Relaxed surfaces of AsBa6I3H6 (R-3m)

Miller indices refer to the conventional cell with roughly a = 4.6 Å, c = 72.1 Å. A slab's termination, or an adsorbate's site, needn't be the most stable one. Unless it was free, the lattice is the bulk crystal's, which may come from another functional.

A (0001) slab (2 As, 12 Ba, 12 H and 6 I atoms), relaxed in r2SCAN:
32
Lattice="4.6114 0 0 0 7.9872 0 0 0 40.4662" pbc="T T F"
I 0 0.132 8.062
Ba 2.306 6.778 10.341
Ba 0 2.574 10.503
H 0 5.277 10.596
H 2.306 1.364 10.848
H 0 0.024 11.944
H 2.306 3.961 11.859
H 2.306 6.661 13.017
H 0 2.649 13.11
Ba 0 5.332 13.296
Ba 2.306 1.318 13.448
I 2.306 4.022 15.881
I 0 7.957 15.911
Ba 0 2.664 18.456
Ba 2.306 6.653 18.467
As 2.306 1.331 20.233
As 0 5.325 20.233
Ba 2.306 3.997 22
Ba 0 7.986 22.01
I 0 2.692 24.555
I 2.306 6.628 24.585
Ba 2.306 1.344 27.018
Ba 0 5.317 27.17
H 0 0.013 27.356
H 2.306 3.989 27.449
H 0 2.639 28.522
H 2.306 6.689 28.607
H 2.306 1.298 29.618
H 0 5.373 29.871
Ba 0 0.088 29.963
Ba 2.306 3.871 30.125
I 0 2.53 32.404

A (0001) slab (1 As, 6 Ba, 6 H and 3 I atoms), relaxed in r2SCAN with the first 9 atoms held:
16
Lattice="4.6114 0 0 -2.3057 3.9936 0 0 0 37.9436" pbc="T T F"
I 2.306 1.331 13.373
Ba 0 0 15.894
H 0 2.662 16.207
H 2.306 1.331 17.37
H 0 0 18.533
Ba 0 2.662 18.846
I 2.306 1.331 21.368
Ba 0 0 23.934
As 0 2.662 25.706
Ba 0 0 7.948
H 0 2.662 8.229
H 2.306 1.331 9.33
H 0 0 10.539
Ba 0 2.662 10.892
Ba 2.306 1.331 27.822
I 0 0 29.923

A (1 0 -1 10) slab (6 As, 36 Ba, 36 H and 18 I atoms), relaxed in r2SCAN with the first 36 atoms held:
96
Lattice="9.2228 0 0 0 28.0291 0 0 0 26.3434" pbc="T T F"
H 2.306 9.945 11.414
H 6.917 9.945 11.414
H 0 1.013 11.697
H 4.611 1.013 11.697
H 0 11.601 12.034
H 4.611 11.601 12.034
H 2.306 2.669 12.316
H 6.917 2.669 12.316
I 0 15.361 13.03
I 4.611 15.361 13.03
Ba 2.306 18.251 12.983
Ba 6.917 18.251 12.983
Ba 2.306 12.508 13.057
Ba 6.917 12.508 13.057
Ba 0 3.577 13.339
Ba 4.611 3.577 13.339
I 2.306 6.428 13.313
I 6.917 6.428 13.313
Ba 0 9.278 13.287
Ba 4.611 9.278 13.287
As 0 20.442 13.313
As 4.611 20.442 13.313
Ba 2.306 0.347 13.569
Ba 6.917 0.347 13.569
Ba 2.306 22.634 13.643
Ba 6.917 22.634 13.643
I 0 25.524 13.596
I 4.611 25.524 13.596
H 2.306 10.186 14.31
H 6.917 10.186 14.31
H 0 1.255 14.592
H 4.611 1.255 14.592
H 0 11.842 14.929
H 4.611 11.842 14.929
H 2.306 2.91 15.211
H 6.917 2.91 15.211
H -0.001 8.141 8.601
H 2.454 9.684 8.653
H 6.768 9.689 8.656
H 2.305 27.181 8.834
H 6.916 27.181 8.834
H 4.61 0.897 8.947
H 9.222 0.895 8.954
I 2.271 13.447 9.41
Ba 0.001 16.308 9.388
Ba 4.61 16.297 9.396
Ba 0.002 10.57 9.501
I 6.95 13.445 9.454
Ba 4.607 10.754 9.614
Ba 2.308 1.605 9.789
Ba 6.913 1.605 9.789
I 4.612 4.706 9.82
Ba 2.151 7.437 9.843
Ba 7.071 7.436 9.839
As 2.309 18.333 9.788
As 6.914 18.33 9.793
I -0.001 4.565 9.876
Ba -0.001 20.601 10.048
Ba 4.611 20.601 10.047
I 2.305 23.46 10.049
I 6.917 23.461 10.048
Ba -0.001 26.565 9.977
Ba 4.611 26.564 9.974
H 4.613 8.349 10.668
H 9.22 8.287 11.013
H 2.307 27.433 11.285
H 6.915 27.433 11.285
H 2.309 13.484 15.359
H 6.916 13.471 15.765
H 4.614 4.526 16.003
H 9.221 4.528 16.008
Ba 0.156 14.406 16.461
Ba 4.456 14.407 16.465
Ba 2.306 5.461 16.616
Ba 6.918 5.469 16.619
I 2.306 17.361 16.631
Ba 4.618 20.296 16.559
Ba 9.217 20.296 16.559
Ba 6.921 11.061 16.717
I 6.917 17.219 16.705
Ba 2.304 11.268 16.83
As 2.306 22.516 16.881
As 6.917 22.526 16.88
Ba 4.613 2.086 16.994
Ba 9.222 2.087 16.993
I 0.02 8.197 17.009
I 4.592 8.204 16.976
Ba 0.003 24.573 17.145
Ba 4.609 24.573 17.145
I 2.306 27.462 17.365
I 6.917 27.461 17.365
H 4.756 12.11 17.673
H 9.081 12.113 17.676
H 2.306 13.69 17.739
H 2.308 3.304 17.976
H 6.917 3.309 17.975

A (1 0 -1 16) slab (4 As, 24 Ba, 24 H and 12 I atoms), relaxed in r2SCAN with the first 28 atoms held:
64
Lattice="4.6114 0 0 0 32.5895 0 0 0 27.7898" pbc="T T F"
H 0 8.909 11.726
Ba 2.306 19.073 11.744
H 2.306 10.659 11.973
Ba 2.306 2.211 12.233
H 0 12.41 12.221
As 0 0 12.384
I 0 16.295 12.384
H 0 20.18 12.546
Ba 2.306 30.378 12.534
H 2.306 21.93 12.794
Ba 2.306 13.517 13.024
H 0 23.68 13.041
I 0 27.566 13.203
Ba 2.306 24.787 13.845
Ba 0 10.412 13.945
I 2.306 7.633 14.586
H 2.306 11.519 14.748
Ba 0 21.683 14.766
H 0 13.269 14.996
H 2.306 15.02 15.243
Ba 0 4.821 15.256
As 2.306 2.61 15.406
I 2.306 18.905 15.406
Ba 0 0.399 15.557
H 2.306 22.79 15.569
H 0 24.54 15.817
Ba 0 16.127 16.046
H 2.306 26.29 16.064
Ba 0 5.24 8.347
I 2.306 2.368 8.396
H 2.306 6.057 8.73
Ba 0 16.71 9.071
I 2.306 13.842 9.196
Ba 0 31.964 9.172
H 0 7.569 9.327
H 2.306 9.969 9.288
As 2.306 29.758 9.374
H 2.306 17.502 9.483
Ba 0 27.639 9.556
Ba 0 10.971 10.045
I 2.306 24.886 10.049
H 2.306 21.129 10.139
H 0 18.962 10.211
Ba 2.306 7.85 10.814
Ba 0 22.127 10.844
I 0 4.995 11.708
I 2.306 30.205 16.082
Ba 2.306 13.073 16.945
Ba 0 27.349 16.976
H 2.306 16.237 17.578
I 0 10.313 17.741
H 0 14.071 17.651
Ba 2.306 24.228 17.745
Ba 2.306 7.56 18.234
H 0 17.698 18.307
As 0 5.441 18.416
H 0 25.231 18.502
H 2.306 27.63 18.463
Ba 2.306 3.236 18.618
I 0 21.357 18.594
Ba 2.306 18.489 18.719
H 0 29.142 19.06
I 0 0.242 19.394
Ba 2.306 29.96 19.443

A (10-17) slab (3 As, 18 Ba, 18 H and 9 I atoms), relaxed in r2SCAN with the first 19 atoms held:
48
Lattice="4.6114 0 0 -2.3057 26.3677 0 0 0 27.2479" pbc="T T F"
Ba 2.306 22.828 11.636
H 2.306 7.328 11.8
H 2.306 14.659 11.876
As 0 24.956 12.255
H 0 8.886 12.634
H 0 16.217 12.71
Ba 0 0.717 12.874
I 2.306 3.587 13.213
H 2.306 17.776 13.545
Ba 0 6.418 13.566
Ba 2.306 9.65 13.769
I 0 12.478 14.123
Ba 2.306 15.307 14.477
H 2.306 7.181 14.701
Ba 0 18.539 14.679
I 2.306 21.369 15.033
Ba 0 24.24 15.372
H 0 8.739 15.536
H 0 16.07 15.612
Ba 0 21.498 7.851
As 2.306 23.415 8.373
H 2.306 7.284 8.998
Ba 0 25.606 9.104
I 0 2.214 9.237
H 2.306 14.83 9.485
H 0 16.591 9.873
Ba 2.306 4.979 10.07
Ba 0 8.42 10.144
I 2.306 11.079 10.237
Ba 0 14.055 10.649
H 0 5.822 10.775
Ba 2.306 17.034 10.917
I 0 20.035 11.018
As 0 0.104 15.901
H 2.306 10.208 16.176
H 2.306 17.733 16.382
Ba 2.306 2.034 16.76
I 0 4.841 16.901
Ba 2.306 7.822 17.34
H 0 19.042 17.372
Ba 0 10.843 17.528
I 2.306 13.86 17.873
Ba 0 16.533 18.13
Ba 2.306 19.967 18.211
H 0 8.379 18.266
H 2.306 10.108 18.625
I 0 22.506 18.668
H 2.306 17.574 19.22

A (1 0 -1 10) slab (6 As, 36 Ba, 36 H and 18 I atoms), relaxed in r2SCAN with the first 36 atoms held:
96
Lattice="9.2228 0 0 0 28.0291 0 0 0 26.6257" pbc="T T F"
H 2.306 9.945 11.414
H 6.917 9.945 11.414
H 0 1.013 11.697
H 4.611 1.013 11.697
H 0 11.601 12.034
H 4.611 11.601 12.034
H 2.306 2.669 12.316
H 6.917 2.669 12.316
I 0 15.361 13.03
I 4.611 15.361 13.03
Ba 2.306 18.251 12.983
Ba 6.917 18.251 12.983
Ba 2.306 12.508 13.057
Ba 6.917 12.508 13.057
Ba 0 3.577 13.339
Ba 4.611 3.577 13.339
I 2.306 6.428 13.313
I 6.917 6.428 13.313
Ba 0 9.278 13.287
Ba 4.611 9.278 13.287
As 0 20.442 13.313
As 4.611 20.442 13.313
Ba 2.306 0.347 13.569
Ba 6.917 0.347 13.569
Ba 2.306 22.634 13.643
Ba 6.917 22.634 13.643
I 0 25.524 13.596
I 4.611 25.524 13.596
H 2.306 10.186 14.31
H 6.917 10.186 14.31
H 0 1.255 14.592
H 4.611 1.255 14.592
H 0 11.842 14.929
H 4.611 11.842 14.929
H 2.306 2.91 15.211
H 6.917 2.91 15.211
H 0.001 8.13 8.599
H 2.45 9.698 8.656
H 6.773 9.693 8.66
H 4.748 0.738 8.948
H 2.302 27.205 8.887
H 9.069 0.744 8.956
I 2.274 13.461 9.374
I 6.949 13.459 9.416
Ba 0.003 16.295 9.415
Ba 4.607 16.285 9.421
Ba 0.002 10.573 9.508
Ba 4.61 10.756 9.619
I 4.588 4.652 9.691
Ba 2.31 1.635 9.793
I 0.034 4.53 9.783
As 6.914 18.344 9.778
As 2.309 18.355 9.771
Ba 6.901 1.827 9.899
Ba 2.154 7.463 9.877
Ba 7.074 7.452 9.87
I 2.303 23.504 10.014
I 6.916 23.628 9.951
Ba 4.617 20.583 10.053
Ba 9.217 20.582 10.054
Ba 0.154 26.513 10.152
Ba 4.449 26.509 10.153
H 4.617 8.335 10.606
H 6.914 27.416 10.876
H 9.22 8.309 10.993
H 2.303 27.389 11.275
H 2.309 13.495 15.35
H 4.615 4.546 15.633
H 6.92 13.469 15.75
H 9.217 4.521 16.02
Ba 0.162 14.376 16.472
Ba 4.457 14.372 16.474
I 2.309 17.381 16.612
Ba 4.618 20.303 16.572
Ba 9.217 20.302 16.573
Ba 2.458 5.393 16.749
Ba 6.934 11.028 16.726
I 6.918 17.256 16.675
Ba 6.76 5.403 16.756
I 4.578 8.325 16.843
Ba 2.302 11.221 16.833
As 6.921 22.541 16.848
I 0.023 8.203 16.934
As 2.303 22.529 16.854
Ba 0.001 2.099 17.006
Ba 4.609 2.282 17.118
Ba 0.004 24.6 17.205
Ba 4.608 24.59 17.21
I 6.885 27.425 17.21
I 2.337 27.424 17.252
H 4.765 12.112 17.67
H 9.087 12.117 17.678
H 2.31 13.68 17.739
H 2.161 3.158 17.97
H 7.062 3.163 17.966
H 4.611 4.725 18.027
